Relaxed surfaces of AlScW3O12 (P213)

Miller indices refer to the conventional cell with roughly a = 10.6 Å. A slab's termination, or an adsorbate's site, needn't be the most stable one. Unless it was free, the lattice is the bulk crystal's, which may come from another functional.

A (210) slab (20 Al, 240 O, 20 Sc and 60 W atoms), relaxed in PBEsol with the first 108 atoms held:
340
Lattice="10.6151 0 0 0 23.736 0 0 0 40.9063" pbc="T T F"
Al 1.719 9.427 16.475
O 5.828 10.183 16.535
O 4.945 4.216 16.576
W 7.487 19.815 16.626
W 5.635 0.332 16.664
O 2.939 15.897 16.67
O 10.432 5.77 16.944
W 8.436 14.001 16.866
W 4.115 17.186 16.973
O 5.811 19.94 17.2
W 6.5 4.469 17.398
O 1.124 10.971 17.422
O 9.491 22.799 17.443
O 2.987 2.677 17.522
O 0.521 8.483 17.619
O 3.257 9.323 17.597
O 0.183 16.043 17.742
O 7.07 2.906 18.018
W 4.98 9.587 17.97
O 1.762 13.71 18.141
O 8.504 19.582 18.057
O 3.197 20.769 18.102
W 10.288 7.029 18.189
O 5.49 0.572 18.417
O 5.828 8.132 18.54
O 8.565 7.292 18.562
O 8.295 13.938 18.637
O 6.432 5.644 18.737
O 4.183 17.552 18.716
W 1.193 12.146 18.761
O 0.503 20.411 18.959
O 5.125 10.846 19.215
W 9.422 23.165 19.186
W 3.128 2.614 19.293
O 8.247 0.718 19.489
W 0.327 16.283 19.495
W 2.179 20.536 19.533
O 0.52 6.432 19.624
O 10.252 12.399 19.583
Sc 6.542 1.822 19.736
O 4.804 2.998 19.738
Al 7.026 7.188 19.685
O 2.05 16.424 19.93
O 10.095 17.789 19.88
Sc 9.381 19.706 19.901
O 0.363 23.671 19.881
O 2.676 1.043 20.002
O 2.111 3.898 19.965
O 2.368 11.615 19.975
O 8.853 21.731 20.064
O 10.094 14.955 20.317
O 7.628 8.866 20.362
Al 8.896 13.473 20.385
O 2.631 19.026 20.365
O 7.939 11.831 20.542
Al 3.589 17.384 20.521
O 2.32 21.99 20.545
O 4.787 15.902 20.589
O 3.545 9.126 20.842
O 7.418 3.223 20.941
O 7.984 6.078 20.904
O 7.676 19.242 20.932
O 5.67 7.186 21.025
Sc 4.073 11.15 21.005
O 4.787 13.067 21.027
O 7.358 14.433 20.976
O 10.112 4.123 21.169
Sc 1.234 5.299 21.171
Al 1.719 23.668 21.222
O 5.828 0.689 21.282
O 4.945 18.458 21.323
O 2.939 6.403 21.417
W 7.487 10.321 21.374
W 5.635 14.574 21.411
W 8.436 4.507 21.613
W 4.115 7.691 21.721
O 10.432 20.011 21.692
O 5.811 10.446 21.948
W 6.5 18.711 22.145
O 1.124 1.477 22.17
O 9.491 13.305 22.19
O 2.987 16.919 22.27
O 3.257 23.565 22.344
O 0.521 22.724 22.366
O 0.183 6.549 22.489
W 4.98 0.092 22.718
O 8.504 10.088 22.804
O 3.197 11.274 22.849
O 7.07 17.147 22.765
O 1.762 4.215 22.888
W 10.288 21.27 22.936
O 5.49 14.814 23.165
O 8.565 21.534 23.309
O 5.828 22.374 23.287
O 8.295 4.444 23.384
W 1.193 2.651 23.509
O 4.183 8.058 23.464
O 6.432 19.886 23.484
O 0.503 10.916 23.706
W 9.422 13.671 23.933
O 5.125 1.351 23.962
W 3.128 16.856 24.04
W 0.327 6.789 24.243
O 8.247 14.96 24.236
O 10.252 2.905 24.33
W 2.179 11.042 24.28
O 0.52 20.674 24.371
Al 7.026 21.43 24.432
O 9.136 0.056 7.474
O 1.131 7.315 7.667
O 0.242 11.634 8.012
O 9.905 18.445 7.985
O 2.638 21.327 8.092
O 3.271 16.156 8.528
W 8.864 0.464 9.103
O 7.694 1.892 9.16
W 1.142 7.909 9.275
O 1.513 9.627 9.271
O 0.627 15.477 9.35
W 9.411 18.505 9.618
W 0.422 11.534 9.706
W 3.17 21.487 9.705
O 4.994 21.658 9.701
O 8.021 19.696 9.757
O 10.427 0.832 9.916
W 2.306 15.825 9.9
O 10.097 7.782 9.994
O 8.081 22.797 9.972
O 8.902 16.846 10.119
O 10.13 13.03 10.227
O 2.409 7.011 10.273
O 2.116 11.964 10.272
Sc 9.607 14.92 10.4
Sc 6.73 21.002 10.416
O 2.338 22.933 10.431
O 9.864 10.34 10.498
O 0.182 19.033 10.623
O 2.691 20.035 10.621
Al 7.194 2.467 10.741
O 2.983 14.367 10.753
O 7.819 4.12 10.911
Al 8.998 8.856 10.949
O 4.726 11.237 10.855
O 2.243 17.291 10.944
O 7.304 9.672 10.974
O 7.97 7.145 11.075
Al 3.486 12.687 11.172
O 5.509 2.574 11.267
O 3.343 4.517 11.377
O 4.761 8.371 11.354
O 7.737 14.474 11.355
Sc 1.118 0.355 11.491
Sc 3.811 6.554 11.5
W 5.64 9.899 11.608
O 7.874 1.188 11.745
O 2.731 1.781 11.716
Al 1.698 18.89 11.71
O 5.732 19.674 11.65
W 7.463 5.643 11.837
O 5.039 13.541 11.923
O 5.706 5.729 12.021
O 10.057 22.794 11.969
W 3.938 3.007 12.081
O 10.464 15.272 12.194
O 7.206 21.869 12.168
W 8.358 23.231 12.272
W 6.618 13.962 12.624
O 9.437 8.732 12.721
O 2.918 12.109 12.817
O 1.166 20.428 12.775
O 0.188 1.713 12.903
O 3.266 18.716 12.863
O 0.578 17.953 12.966
W 4.98 19.072 13.145
O 1.772 23.226 13.29
O 8.225 5.498 13.419
O 3.165 6.67 13.366
O 5.705 10.161 13.359
O 7.273 12.474 13.359
W 10.323 16.509 13.467
O 5.889 17.658 13.733
O 4.101 3.241 13.836
O 8.604 16.811 13.818
O 6.49 15.171 13.931
W 1.213 21.691 14.009
O 8.33 23.425 14.015
O 0.484 6.169 14.189
O 5.093 20.322 14.413
W 9.424 8.973 14.494
W 0.318 2.033 14.642
W 3.116 12.071 14.583
W 2.151 6.302 14.783
O 10.071 3.565 14.945
O 8.267 10.229 14.914
O 0.532 15.875 14.902
Al 7.038 16.704 14.9
O 10.298 21.928 14.897
Sc 6.562 11.353 14.954
O 4.804 12.445 14.972
O 2.027 2.209 15.135
O 0.388 9.451 15.138
Sc 9.37 5.456 15.165
O 2.417 21.234 15.229
O 8.897 7.503 15.331
O 2.712 10.475 15.262
O 2.115 13.34 15.282
O 2.662 4.777 15.546
O 10.101 0.767 15.565
O 7.636 18.365 15.614
Al 3.581 3.106 15.749
Al 8.934 22.956 15.692
O 4.786 1.663 15.815
O 2.282 7.709 15.846
O 7.947 21.331 15.811
O 7.98 15.567 16.149
O 3.514 18.623 16.123
O 7.687 5 16.195
O 7.399 12.716 16.214
O 5.661 16.7 16.24
Sc 4.077 20.629 16.221
O 7.364 0.204 16.275
O 4.822 22.55 16.282
O 10.111 13.604 16.43
Sc 1.234 14.796 16.444
Sc 6.541 16.061 24.462
O 4.803 17.253 24.476
O 2.056 6.917 24.631
O 10.13 8.306 24.625
O 2.379 2.121 24.712
Sc 9.384 10.228 24.685
O 0.354 14.157 24.667
O 2.091 18.141 24.693
O 8.821 12.234 24.783
O 2.673 15.289 24.757
O 10.094 5.458 25.091
O 2.64 9.526 25.095
O 7.59 23.148 25.06
Al 8.888 4.015 25.157
Al 3.627 7.901 25.215
O 4.794 6.354 25.342
O 2.328 12.492 25.292
O 7.97 2.344 25.361
O 7.422 17.517 25.624
O 8.02 20.382 25.645
O 3.589 23.354 25.575
Sc 4.062 1.665 25.742
O 7.724 9.623 25.677
O 7.334 4.911 25.771
O 5.695 21.405 25.769
O 10.112 18.412 25.934
O 4.763 3.556 25.961
O 4.99 8.929 26.01
Al 1.731 14.153 26.006
O 5.84 14.982 26.004
Sc 1.255 19.504 25.952
O 2.959 20.627 25.992
W 7.459 0.819 26.123
W 5.626 5.088 26.264
W 8.424 18.786 26.324
W 4.116 21.884 26.412
O 10.4 10.535 26.493
O 5.791 0.951 26.717
O 3.022 7.432 26.891
W 6.52 9.166 26.897
O 1.183 15.686 26.975
O 9.408 3.879 27.071
O 3.296 14.046 27.088
O 0.582 13.199 27.174
W 5.016 14.348 27.439
O 8.472 0.451 27.54
O 2.917 1.623 27.487
O 1.966 18.383 27.547
O 0.398 20.696 27.548
O 7.079 7.631 27.617
W 10.287 11.785 27.762
O 5.886 12.903 27.94
O 5.495 5.407 28.004
O 8.573 12.141 28.043
O 6.473 10.429 28.131
O 8.225 18.748 28.09
O 4.13 22.125 28.186
W 1.31 16.895 28.282
W 3.05 7.625 28.634
O 1.899 8.988 28.739
O 5.157 15.585 28.712
W 9.246 4.113 28.825
O 0.398 1.392 28.885
O 4.749 8.062 28.937
O 10.346 17.316 28.984
W 2.156 1.478 29.069
O 8.038 5.34 29.19
O 2.567 5.933 29.161
Al 7.005 11.966 29.196
O 0.424 11.183 29.256
W 0.333 20.958 29.298
Sc 9.118 0.567 29.406
Sc 6.425 6.766 29.415
O 8.65 2.604 29.53
O 0.202 4.547 29.639
O 2.43 16.382 29.551
O 10.069 22.486 29.552
Al 8.794 18.17 29.734
O 2.662 23.712 29.832
O 1.996 21.185 29.932
O 2.512 3.001 29.996
O 7.551 13.566 29.963
Al 3.691 22 29.958
O 10.033 19.62 30.051
Al 1.887 4.654 30.166
O 8.29 16.49 30.153
O 7.998 10.822 30.286
O 5.49 11.824 30.283
O 4.556 20.517 30.409
O 7.645 7.924 30.475
Sc 1.423 9.854 30.49
Sc 4.3 15.936 30.506
O 7.716 0.11 30.633
O 7.424 18.893 30.634
O 4.823 17.827 30.679
O 3.594 14.01 30.788
O 2.774 8.06 30.934
O 4.789 23.075 30.912
O 5.119 6.289 30.99
W 7.613 15.032 31.007
O 2.713 11.161 31.149
O 10.301 9.199 31.205
W 8.478 9.369 31.201
W 5.729 19.323 31.201
W 4.103 12.352 31.289
O 5.935 15.38 31.557
O 6.821 21.23 31.635
W 6.45 22.948 31.632
O 2.387 5.229 31.746
W 3.556 6.657 31.804
O 8.578 14.701 32.378
O 7.945 9.53 32.814
O 4.597 12.412 32.921
O 5.55 19.223 32.894
O 6.439 23.541 33.239
O 3.829 7.065 33.432

A (110) slab (8 Al, 96 O, 8 Sc and 24 W atoms), relaxed in PBEsol with the first 84 atoms held:
136
Lattice="10.6151 0 0 0 15.012 0 0 0 32.5792" pbc="T T F"
Al 8.896 3.753 11.923
W 6.5 9.279 11.936
W 10.288 11.957 11.877
O 5.828 13.115 11.861
O 2.368 1.861 12.121
O 8.565 12.325 12.148
O 7.358 4.851 12.18
W 5.635 5.121 12.548
O 7.939 2.245 12.591
O 2.987 7.618 12.621
O 4.787 3.571 12.66
O 6.432 10.816 12.835
O 7.07 7.991 13.019
Sc 4.073 1.746 13.246
Al 7.026 12.581 13.246
O 0.52 11.845 13.427
O 7.628 14.387 13.357
O 9.491 4.164 13.688
O 3.545 14.785 13.731
W 7.487 1.075 13.858
O 5.49 5.904 14.136
W 3.128 8.118 14.321
O 5.811 1.375 14.362
O 5.67 13.003 14.518
O 4.804 8.623 14.621
O 2.111 9.549 14.552
O 7.984 11.914 14.754
O 3.197 2.446 14.956
Sc 6.542 7.506 14.991
W 4.115 13.702 15.018
O 8.247 6.381 15.106
O 2.939 12.384 15.138
W 9.422 5.063 15.226
O 8.504 1.307 15.288
Sc 1.234 11.259 15.253
O 2.676 6.851 15.49
O 10.112 10.142 15.623
O 0.363 5.762 15.726
O 7.418 9.216 15.692
O 0.503 2.378 15.882
W 8.436 10.647 15.924
O 0.183 12.861 16.108
W 2.179 2.678 16.387
O 8.853 3.98 16.513
O 4.183 14.601 16.556
O 5.828 6.92 16.817
O 2.32 4.378 16.887
Sc 9.381 2.007 16.999
Al 1.719 6.184 16.999
O 1.762 10.774 17.225
O 1.124 7.949 17.409
O 10.095 0.182 17.584
O 8.295 11.147 17.623
O 2.631 1.508 17.653
W 0.327 13.644 17.696
O 7.676 1.892 18.123
O 3.257 6.44 18.096
O 2.05 13.914 18.064
Al 3.589 0 18.321
W 1.193 9.486 18.308
O 0.521 5.65 18.383
W 4.98 6.808 18.367
O 10.432 2.863 18.601
O 4.945 1.273 18.743
O 10.094 12.643 18.896
O 4.787 13.628 18.854
O 10.252 9.986 19.007
O 5.125 8.396 19.149
W 6.5 1.773 19.442
W 10.288 4.451 19.383
O 5.828 5.609 19.367
Al 8.896 11.259 19.429
O 2.368 9.367 19.627
O 8.565 4.819 19.654
O 7.358 12.357 19.686
O 2.987 0.112 20.127
O 7.939 9.751 20.097
W 5.635 12.627 20.054
O 4.787 11.077 20.166
O 6.432 3.31 20.341
O 7.07 0.485 20.525
Al 7.026 5.075 20.752
Sc 4.073 9.252 20.752
O 7.628 6.881 20.863
O 2.782 10.085 7.411
O 0.443 5.471 8.243
O 0.234 9.672 8.485
W 1.921 10.23 8.87
O 1.865 12.048 9.242
O 6.035 14.486 9.373
O 1.317 0.493 9.745
W 0.61 5.632 9.927
Sc 9.641 8.977 9.922
Al 1.767 13.731 9.949
O 1.511 3.58 9.995
O 2.661 9.022 10.016
O 10.345 7.249 10.203
O 2.276 6.324 10.308
O 3.4 13.912 10.446
O 7.748 9.354 10.631
W 1.21 2.019 10.789
O 9.849 4.737 10.809
W 5.125 14.376 10.824
Al 3.505 7.535 10.936
O 0.397 13.346 10.997
O 10.503 10.367 11.068
O 4.959 8.762 11.185
O 4.815 6.148 11.308
O 10.214 2.299 11.459
O 5.18 0.957 11.635
O 0.514 4.295 20.936
O 9.49 11.65 21.114
W 7.446 8.605 21.39
O 0.012 14.32 21.382
O 3.445 7.456 21.469
O 5.554 13.411 21.629
O 5.72 8.988 21.845
W 3.125 0.463 21.885
O 5.501 5.385 21.866
O 7.963 4.4 22.184
W 9.74 13.07 22.227
O 4.819 0.914 22.306
O 2.068 1.889 22.354
Sc 6.718 0.042 22.481
W 4.05 6.145 22.582
Sc 1.275 3.599 22.69
O 8.433 8.854 22.762
O 8.127 13.777 22.812
O 2.733 14.089 22.8
O 2.718 4.925 22.894
O 7.659 1.674 23.23
W 8.38 3.305 23.535
O 0.068 12.558 23.577
O 10.208 3.301 23.666
O 4.477 6.855 24.073
O 7.719 3.921 24.983

A (111) slab (8 Al, 96 O, 8 Sc and 24 W atoms), relaxed in PBEsol with the first 59 atoms held:
136
Lattice="15.012 0 0 7.506 13.0007 0 0 0 28.5327" pbc="T T F"
O 15.667 5.223 11.754
O 11.702 9.822 11.754
O 17.667 10.956 11.754
W 8.874 2.031 12.199
W 4.828 4.3 12.199
W 8.816 6.67 12.199
O 13.895 7.462 12.273
O 16.614 8.302 12.273
O 14.527 10.237 12.273
O 14.569 2.847 12.425
Al 16.334 3.57 12.433
Al 9.937 10.07 12.433
O 20.273 11.194 12.425
O 10.193 11.96 12.425
Al 18.765 12.361 12.433
O 4.643 1.093 12.643
O 11.744 3.475 12.643
O 6.131 8.433 12.643
O 9.875 0.646 12.689
O 3.128 4.126 12.689
O 9.515 8.229 12.689
O 12.531 0.711 12.872
O 1.856 1.793 12.872
O 8.131 10.497 12.872
W 3.055 0.523 13.199
W 13.032 2.385 13.199
W 6.431 10.093 13.199
O 8.604 3.226 13.495
O 5.998 3.937 13.495
O 7.917 5.838 13.495
Sc 15.012 8.667 13.579
O 16.078 4.193 14.217
O 10.604 9.981 14.217
O 18.354 11.827 14.217
Al 7.506 4.334 14.592
O 15.598 7.03 14.657
O 13.302 8.978 14.657
O 16.137 9.993 14.657
O 3.167 0.32 14.954
O 13.151 2.583 14.954
O 6.199 10.098 14.954
W 15.71 5.443 15.433
W 11.871 9.675 15.433
W 17.455 10.883 15.433
O 7.394 2.8 15.72
O 8.89 5.004 15.72
O 6.233 5.197 15.72
O 14.122 5.109 16.156
O 18.538 9.675 16.156
O 12.376 11.217 16.156
O 16.909 5.558 16.74
O 11.371 8.579 16.74
O 16.756 11.865 16.74
O 5.463 0.969 16.791
O 11.441 4.247 16.791
O 5.614 7.785 16.791
Sc 13.266 3.326 16.857
Sc 20.511 9.826 16.857
Sc 11.259 12.85 16.857
Sc 0 0 7.728
O 13.21 0.327 8.207
O 10.367 0.91 8.219
O 1.184 1.397 8.207
O 3.11 3.568 8.219
O 9.041 8.523 8.219
O 8.123 11.277 8.207
W 11.768 0.949 9.201
W 2.444 2.335 9.201
W 8.306 9.717 9.201
O 15.052 6.981 9.638
O 13.532 9.476 9.638
O 16.453 9.545 9.638
O 3.745 1.201 9.684
O 12.099 2.643 9.684
O 6.673 9.157 9.684
O 12.922 5.277 10.55
O 18.993 8.552 10.55
O 13.122 12.172 10.55
O 16.698 3.05 10.638
O 9.304 10.016 10.638
O 19.034 12.936 10.638
Sc 5.47 1.091 10.82
O 9.657 2.877 10.85
O 5.169 3.199 10.85
Sc 11.332 4.192 10.82
O 7.692 6.925 10.85
Sc 5.716 7.718 10.82
W 14.394 6.254 11.039
W 17.411 9.338 11.039
W 13.231 10.409 11.039
O 7.34 1.424 11.533
O 10.109 5.645 11.533
O 5.069 5.932 11.533
O 15.36 2.677 17.01
O 9.65 11.361 17.01
O 20.026 11.964 17.01
W 6.87 1.999 17.242
W 9.846 4.95 17.242
W 5.802 6.052 17.242
O 2.679 1.416 17.774
O 12.446 1.612 17.774
O 7.393 9.973 17.774
O 8.037 0.864 18.096
O 4.235 5.609 18.096
O 10.246 6.528 18.096
O 6.212 3.206 18.274
O 9.129 3.777 18.274
O 7.176 6.018 18.274
W 16.456 2.504 18.378
Al 17.48 5.905 18.411
Al 11.386 7.911 18.411
W 8.953 10.498 18.378
Al 16.17 12.186 18.411
W 19.627 12.999 18.378
O 13.808 3.989 18.751
O 12.79 6.794 18.751
O 17.745 7.68 18.751
O 19.665 9.964 18.751
O 14.5 11.528 18.751
O 11.562 12.049 18.751
O 17.213 4.018 18.88
O 9.886 9.085 18.88
O 17.937 12.898 18.88
O 15.755 6.118 19.097
O 12.432 9.298 19.097
O 16.848 10.586 19.097
W 14.037 5.66 19.419
W 18.104 9.327 19.419
W 12.895 11.015 19.419
O 15.64 1.574 19.766
O 8.555 11.67 19.766
O 20.841 12.758 19.766
Al 0 0 19.921
O 13.836 5.544 21.113
O 18.305 9.21 21.113
O 12.895 11.248 21.113

A (100) slab (4 Al, 48 O, 4 Sc and 12 W atoms), relaxed in PBEsol with the first 28 atoms held:
68
Lattice="10.6151 0 0 0 10.6151 0 0 0 26.6007" pbc="T T F"
O 8.295 0.363 11.167
O 7.418 8.247 11.167
O 1.762 10.432 11.15
O 7.358 2.676 11.771
W 5.635 3.128 11.839
Sc 6.542 6.542 11.881
Al 8.896 1.719 12.365
O 5.49 4.804 12.409
O 2.676 6.432 12.697
O 8.247 5.828 12.758
W 1.193 10.288 12.826
O 10.252 0.521 12.967
O 4.787 2.111 13.015
O 9.491 3.257 13.323
O 1.124 8.565 13.278
O 0.363 5.828 13.634
O 5.828 7.418 13.586
O 2.368 0.52 13.843
W 9.422 4.98 13.775
O 7.939 1.124 13.904
Al 1.719 7.026 14.235
O 5.125 10.112 14.192
Sc 4.073 1.234 14.72
O 3.257 7.984 14.83
W 4.98 8.436 14.761
O 3.197 2.939 15.434
O 2.32 5.67 15.433
O 8.853 5.125 15.451
O 6.229 6.515 7.118
O 4.484 4.338 8.046
O 10.004 3.075 8.218
W 5.354 5.923 8.465
O 0.498 0.495 8.659
O 7.335 9.783 8.754
O 4.054 7.057 8.901
W 0.336 2.177 9.315
O 2.044 2.826 9.273
Al 3.563 3.658 9.367
Sc 1.073 9.407 9.545
O 9.907 8.859 9.841
O 6.407 5.747 9.94
W 8.215 9.493 10.197
O 4.802 2.783 10.276
O 1.938 7.789 10.299
O 3.176 4.998 10.432
O 10.129 2.215 10.914
W 3.195 6.715 11.011
O 4.736 7.503 11.331
O 5.879 2.196 15.27
W 7.42 1.408 15.589
O 0.486 7.522 15.686
O 7.439 10.305 16.169
O 8.677 2.482 16.302
O 5.813 8.09 16.324
W 2.4 4.186 16.404
O 4.208 0.439 16.66
O 0.708 3.552 16.759
Sc 9.542 4.099 17.056
Al 7.052 8.966 17.234
W 10.28 7.485 17.286
O 8.571 8.133 17.328
O 6.561 1.75 17.7
O 3.28 4.475 17.846
O 10.117 5.802 17.942
W 5.261 0.616 18.136
O 0.611 8.382 18.383
O 6.131 9.645 18.555
O 4.386 1.208 19.483
